Relaxed structures: P42/nmc HfO2(001) on R-3m NaLuS2(10-14)

5 cells of HfO2(001) on 2 of NaLuS2(10-14), with [2-10] along [1-210]; the film is strained by −0.7% and −3.0% in the plane and +1.1% along its normal. The learned potential PET-MAD placed the film on the substrate, for up to three pairs of terminations. DFT then relaxed up to 6 Å on each side of the interface, with the rest of the substrate held and the rest of the film rigid, and the same atoms of each slab alone.

The interface (35 Hf, 14 Lu, 14 Na, 70 O and 28 S atoms), relaxed in r2SCAN+rVV10:
161
Lattice="7.7297 0 0 0 7.9165 0 0 0 50.4" pbc="T T F"
S 1.936 6.633 6.834
S 5.801 6.633 6.834
Na 0.004 4.527 6.951
Na 3.869 4.527 6.951
S 1.935 2.329 7.062
S 5.8 2.329 7.062
Lu 0.002 0.44 7.162
Lu 3.867 0.44 7.162
S 0.001 0.579 9.732
S 3.866 0.579 9.732
Lu 1.933 2.466 9.735
Lu 5.798 2.466 9.735
Na 1.932 6.378 9.716
Na 5.797 6.378 9.716
S 0.001 4.301 9.832
S 3.865 4.301 9.832
S 1.932 2.478 12.43
S 5.797 2.478 12.43
Na 0 0.369 12.518
Na 3.865 0.369 12.518
Lu 0 4.328 12.518
Lu 3.865 4.328 12.518
S 1.932 6.177 12.607
S 5.797 6.177 12.607
S 0 4.365 15.194
S 3.865 4.365 15.194
Na 1.932 2.256 15.283
Na 5.797 2.256 15.283
Lu 1.932 6.214 15.283
Lu 5.797 6.214 15.283
S 0 0.148 15.371
S 3.865 0.148 15.371
Lu 0 0.185 18.047
Lu 3.865 0.185 18.047
Na 0 4.143 18.047
Na 3.865 4.143 18.047
S 1.932 6.252 17.959
S 5.797 6.252 17.959
S 1.932 2.034 18.136
S 5.797 2.034 18.136
S 3.875 0.218 20.719
S 7.721 0.212 20.712
Lu 1.924 2.093 20.798
Lu 5.813 2.107 20.812
Na 1.909 6.007 20.835
Na 5.788 5.996 20.822
S 3.861 3.947 20.917
S 0.001 3.931 21.074
S 1.996 1.962 23.387
S 5.794 2.067 23.437
Na 7.544 7.764 23.438
Lu 3.845 3.817 23.596
Na 3.736 7.773 23.596
S 1.8 5.591 23.942
Lu 0.035 3.719 23.952
S 5.545 5.669 24.158
O 5.669 0.519 25.838
O 0.717 2.352 25.841
O 3.953 3.563 25.805
O 2.603 7.474 25.845
O 7.496 4.818 25.941
Hf 1.249 6.1 26.539
Hf 5.647 4.525 26.692
Hf 2.413 2.861 26.85
Hf 7.127 1.28 26.89
Hf 4.187 7.752 26.914
O 0.154 7.443 27.542
O 6.247 2.855 27.728
O 1.784 4.542 27.746
O 4.834 6.042 27.697
O 3.336 1.397 27.892
O 0.941 2.05 28.432
O 4.042 3.724 28.438
O 2.558 6.889 28.41
O 5.678 0.518 28.496
O 6.998 5.137 28.479
Hf 4.914 2.204 29.417
Hf 0.266 3.73 29.425
Hf 3.359 5.317 29.409
Hf 6.489 6.821 29.422
Hf 1.897 0.558 29.483
O 0.31 7.638 30.403
O 3.426 1.326 30.515
O 6.496 2.9 30.482
O 1.825 4.497 30.46
O 4.913 6.083 30.454
O 1.1 2.092 31.024
O 4.171 3.705 31.021
O 7.255 5.299 31.028
O 2.609 6.892 31.02
O 5.741 0.503 31.06
Hf 7.26 1.338 32.072
Hf 2.622 2.921 32.072
Hf 5.714 4.505 32.072
Hf 1.076 6.088 32.072
Hf 4.168 7.671 32.072
O 3.395 1.338 33.115
O 6.487 2.921 33.115
O 1.849 4.505 33.115
O 4.941 6.088 33.115
O 0.303 7.671 33.115
O 5.715 0.546 33.624
O 1.077 2.13 33.624
O 4.169 3.713 33.624
O 7.261 5.296 33.624
O 2.623 6.879 33.624
Hf 1.849 0.546 34.666
Hf 4.941 2.13 34.666
Hf 0.303 3.713 34.666
Hf 3.395 5.296 34.666
Hf 6.487 6.879 34.666
O 3.396 1.337 35.728
O 6.488 2.92 35.728
O 1.85 4.503 35.728
O 4.942 6.087 35.728
O 0.304 7.67 35.728
O 5.714 0.546 36.22
O 1.077 2.129 36.22
O 4.168 3.712 36.22
O 7.26 5.295 36.22
O 2.622 6.879 36.22
Hf 7.26 1.338 37.282
Hf 2.622 2.921 37.282
Hf 5.714 4.505 37.282
Hf 1.076 6.088 37.282
Hf 4.168 7.671 37.282
O 3.399 1.34 38.303
O 6.491 2.923 38.303
O 1.853 4.506 38.303
O 4.945 6.09 38.303
O 0.307 7.673 38.303
O 5.717 0.546 38.894
O 1.079 2.129 38.894
O 4.17 3.712 38.894
O 7.262 5.296 38.894
O 2.625 6.879 38.894
Hf 1.84 0.541 39.903
Hf 4.932 2.124 39.903
Hf 0.294 3.708 39.903
Hf 3.386 5.291 39.903
Hf 6.478 6.874 39.903
O 3.393 1.323 40.91
O 6.485 2.906 40.91
O 1.847 4.489 40.91
O 4.939 6.073 40.91
O 0.301 7.656 40.91
O 5.711 0.53 41.612
O 1.074 2.113 41.612
O 4.165 3.697 41.612
O 7.257 5.28 41.612
O 2.619 6.863 41.612
Hf 7.255 1.323 42.587
Hf 2.618 2.906 42.587
Hf 5.71 4.489 42.587
Hf 1.072 6.073 42.587
Hf 4.164 7.656 42.587
O 3.39 1.322 43.546
O 6.482 2.905 43.546
O 1.844 4.489 43.546
O 4.936 6.072 43.546
O 0.298 7.655 43.546

The strained slab of P42/nmc HfO2(001) alone (35 Hf and 70 O atoms), relaxed in r2SCAN+rVV10:
105
Lattice="7.7297 0 0 0 7.9165 0 0 0 32" pbc="T T F"
O 5.726 0.579 7.136
O 1.089 2.161 7.136
O 4.18 3.745 7.136
O 7.272 5.329 7.136
O 2.634 6.912 7.136
Hf 7.271 1.369 8.115
Hf 2.633 2.953 8.114
Hf 5.725 4.537 8.114
Hf 1.087 6.119 8.114
Hf 4.178 7.703 8.114
O 3.414 1.374 9.067
O 6.506 2.957 9.066
O 1.867 4.54 9.066
O 4.96 6.124 9.066
O 0.322 7.706 9.066
O 5.735 0.583 9.774
O 1.095 2.164 9.774
O 4.188 3.749 9.774
O 7.279 5.332 9.774
O 2.642 6.915 9.774
Hf 1.857 0.577 10.759
Hf 4.949 2.16 10.758
Hf 0.311 3.743 10.759
Hf 3.403 5.327 10.759
Hf 6.495 6.91 10.758
O 3.407 1.361 11.79
O 6.499 2.945 11.79
O 1.861 4.528 11.79
O 4.954 6.111 11.79
O 0.316 7.694 11.79
O 5.726 0.57 12.361
O 1.088 2.153 12.361
O 4.179 3.737 12.361
O 7.272 5.319 12.361
O 2.634 6.902 12.361
Hf 7.265 1.374 13.402
Hf 2.627 2.957 13.402
Hf 5.719 4.54 13.402
Hf 1.081 6.124 13.402
Hf 4.173 7.707 13.402
O 3.401 1.374 14.445
O 6.493 2.957 14.445
O 1.855 4.54 14.445
O 4.947 6.124 14.445
O 0.309 7.707 14.445
O 5.72 0.582 14.953
O 1.082 2.165 14.953
O 4.174 3.748 14.953
O 7.266 5.332 14.953
O 2.628 6.915 14.953
Hf 1.855 0.582 15.996
Hf 4.947 2.165 15.996
Hf 0.309 3.748 15.996
Hf 3.401 5.332 15.996
Hf 6.493 6.915 15.996
O 3.402 1.372 17.058
O 6.493 2.956 17.058
O 1.856 4.539 17.058
O 4.947 6.122 17.058
O 0.31 7.706 17.058
O 5.72 0.581 17.55
O 1.082 2.165 17.55
O 4.174 3.748 17.55
O 7.266 5.331 17.55
O 2.628 6.914 17.55
Hf 7.265 1.374 18.611
Hf 2.627 2.957 18.611
Hf 5.719 4.54 18.611
Hf 1.081 6.124 18.611
Hf 4.173 7.707 18.611
O 3.404 1.375 19.633
O 6.496 2.959 19.633
O 1.858 4.542 19.633
O 4.95 6.125 19.633
O 0.313 7.708 19.633
O 5.722 0.581 20.224
O 1.084 2.165 20.224
O 4.176 3.748 20.224
O 7.268 5.331 20.224
O 2.63 6.915 20.224
Hf 1.846 0.577 21.232
Hf 4.938 2.16 21.232
Hf 0.3 3.743 21.232
Hf 3.392 5.327 21.232
Hf 6.483 6.91 21.232
O 3.398 1.358 22.24
O 6.49 2.942 22.24
O 1.853 4.525 22.24
O 4.944 6.108 22.24
O 0.307 7.691 22.24
O 5.717 0.566 22.942
O 1.079 2.149 22.942
O 4.171 3.732 22.942
O 7.263 5.316 22.942
O 2.625 6.899 22.942
Hf 7.261 1.359 23.917
Hf 2.623 2.942 23.917
Hf 5.715 4.525 23.917
Hf 1.077 6.108 23.917
Hf 4.169 7.692 23.917
O 3.396 1.358 24.875
O 6.487 2.941 24.875
O 1.85 4.524 24.875
O 4.941 6.108 24.875
O 0.304 7.691 24.875
